Relaxed structures: Cmcm HfTe5(010) on Fm-3m Rb2O(111)

2 cells of HfTe5(010) on 6 of Rb2O(111), with [100] along [1-21]; the film is strained by +3.8% and +2.8% in the plane and −1.4% along its normal. The learned potential PET-MAD placed the film on the substrate, for up to three pairs of terminations. DFT then relaxed up to 6 Å on each side of the interface, with the rest of the substrate held and the rest of the film rigid, and the same atoms of each slab alone.

The interface (8 Hf, 30 O, 60 Rb and 40 Te atoms), relaxed in r2SCAN+rVV10:
138
Lattice="0 8.2129 0 -14.2251 0 0 0 0 46.08" pbc="T T F"
Rb -11.849 1.365 6.646
Rb -7.107 1.365 6.646
Rb -2.366 1.365 6.646
Rb -14.22 5.471 6.646
Rb -9.478 5.471 6.646
Rb -4.736 5.471 6.646
O -9.49 2.737 7.816
O -4.748 2.737 7.816
O -0.007 2.737 7.816
O -11.861 6.844 7.816
O -7.119 6.844 7.816
O -2.377 6.844 7.816
Rb -11.851 4.105 8.763
Rb -7.11 4.105 8.763
Rb -2.368 4.105 8.763
Rb -14.222 8.211 8.763
Rb -9.48 8.211 8.763
Rb -4.739 8.211 8.763
Rb -9.483 2.737 10.729
Rb -4.742 2.737 10.729
Rb 0 2.737 10.729
Rb -11.854 6.843 10.729
Rb -7.112 6.843 10.729
Rb -2.371 6.843 10.729
O -9.483 0 11.71
O -4.742 0 11.71
O 0 0 11.71
O -11.854 4.106 11.71
O -7.113 4.106 11.71
O -2.371 4.106 11.71
Rb -11.854 1.369 12.678
Rb -7.113 1.369 12.678
Rb -2.371 1.369 12.678
Rb -9.483 5.475 12.678
Rb -4.742 5.475 12.678
Rb 0 5.475 12.678
Rb -9.483 0 14.614
Rb -4.742 0 14.614
Rb 0 0 14.614
Rb -11.854 4.106 14.614
Rb -7.113 4.106 14.614
Rb -2.371 4.106 14.614
O -11.854 1.369 15.582
O -7.113 1.369 15.582
O -2.371 1.369 15.582
O -9.483 5.475 15.582
O -4.742 5.475 15.582
O 0 5.475 15.582
Rb -9.483 2.738 16.549
Rb -4.742 2.738 16.549
Rb 0 2.738 16.549
Rb -11.854 6.844 16.549
Rb -7.113 6.844 16.549
Rb -2.371 6.844 16.549
Rb -11.854 1.369 18.485
Rb -7.113 1.369 18.485
Rb -2.371 1.369 18.485
Rb -9.483 5.475 18.485
Rb -4.742 5.475 18.485
Rb 0 5.475 18.485
O -9.483 2.738 19.453
O -4.742 2.738 19.453
O 0 2.738 19.453
O -11.854 6.844 19.453
O -7.113 6.844 19.453
O -2.371 6.844 19.453
Rb -7.124 4.082 20.413
Rb -9.478 8.194 20.419
Rb -4.711 8.199 20.436
Rb -14.217 0.029 20.465
Rb -11.901 4.116 20.489
Rb -2.337 4.13 20.492
Rb -9.558 2.694 22.415
Rb -4.703 2.718 22.4
Rb -7.066 6.817 22.396
Rb -11.868 6.904 22.455
Rb -2.297 6.91 22.5
Rb -0.027 2.7 22.574
O -7.118 4.087 23.117
O -4.673 0.014 23.202
O -9.469 8.194 23.159
O -14.169 0.003 23.328
O -11.886 4.108 23.294
O -2.373 4.113 23.307
Rb -7.139 1.344 24.341
Rb -4.67 5.437 24.435
Rb -9.479 5.455 24.352
Rb -14.166 5.502 24.643
Rb -11.851 1.397 24.825
Rb -2.516 1.424 24.854
Te -8.705 3.3 27.171
Te -5.925 3.343 27.237
Te -5.991 7.426 27.173
Te -8.777 7.493 27.27
Te -0.126 1.317 28.322
Te -0.311 5.382 28.354
Hf -7.288 1.279 28.874
Hf -7.391 5.394 28.865
Te -2.706 7.481 28.909
Te -11.919 3.217 28.972
Te -2.989 3.39 29.129
Te -11.694 7.439 29.112
Te -4.565 1.201 30.188
Te -10.069 5.417 30.232
Te -9.837 1.457 30.363
Te -4.85 5.363 30.355
Hf -0.258 3.335 30.507
Hf -0.186 7.448 30.489
Te -7.442 3.316 30.96
Te -7.239 7.433 30.963
Te -13.079 1.288 32.168
Te -1.599 1.28 32.157
Te -13.079 5.395 32.168
Te -1.599 5.386 32.157
Te -8.708 1.271 34.255
Te -5.967 1.286 34.252
Te -8.708 5.378 34.255
Te -5.967 5.392 34.252
Te -0.262 3.343 35.61
Te -0.262 7.45 35.61
Hf -7.336 3.333 35.925
Hf -7.336 7.439 35.925
Te -11.783 1.286 36.266
Te -2.867 1.298 36.256
Te -11.783 5.392 36.266
Te -2.867 5.405 36.256
Te -9.988 3.341 37.388
Te -4.656 3.35 37.382
Te -9.988 7.448 37.388
Te -4.656 7.456 37.382
Hf -0.224 1.291 37.745
Hf -0.224 5.398 37.745
Te -7.38 1.275 38.069
Te -7.38 5.381 38.069
Te -13.082 3.341 39.418
Te -1.595 3.346 39.42
Te -13.082 7.448 39.418
Te -1.595 7.453 39.42

The strained slab of Cmcm HfTe5(010) alone (8 Hf and 40 Te atoms), relaxed in r2SCAN+rVV10:
48
Lattice="0 8.2129 0 -14.2251 0 0 0 0 25.6" pbc="T T F"
Te -8.678 3.336 6.555
Te -5.936 3.333 6.556
Te -8.678 7.442 6.555
Te -5.936 7.44 6.556
Te -0.212 1.277 7.949
Te -0.212 5.383 7.949
Hf -7.306 1.281 8.208
Hf -7.306 5.387 8.208
Te -11.781 3.337 8.614
Te -2.822 3.333 8.608
Te -11.781 7.443 8.614
Te -2.822 7.439 8.608
Te -9.936 1.285 9.71
Te -4.67 1.281 9.706
Te -9.936 5.392 9.71
Te -4.67 5.387 9.706
Hf -0.194 3.33 10.101
Hf -0.194 7.436 10.101
Te -7.323 3.333 10.359
Te -7.323 7.439 10.359
Te -1.57 1.271 11.747
Te -1.57 5.378 11.747
Te -13.051 1.28 11.758
Te -13.051 5.386 11.758
Te -8.68 1.263 13.845
Te -5.939 1.277 13.842
Te -8.68 5.369 13.845
Te -5.939 5.384 13.842
Te -0.234 3.335 15.2
Te -0.234 7.441 15.2
Hf -7.308 3.324 15.515
Hf -7.308 7.431 15.515
Te -2.839 1.29 15.846
Te -2.839 5.396 15.846
Te -11.755 1.277 15.857
Te -11.755 5.384 15.857
Te -9.96 3.333 16.977
Te -4.628 3.341 16.972
Te -9.96 7.439 16.977
Te -4.628 7.448 16.972
Hf -0.196 1.283 17.335
Hf -0.196 5.389 17.335
Te -7.351 1.266 17.659
Te -7.351 5.373 17.659
Te -13.053 3.333 19.008
Te -1.567 3.338 19.01
Te -13.053 7.439 19.008
Te -1.567 7.444 19.01
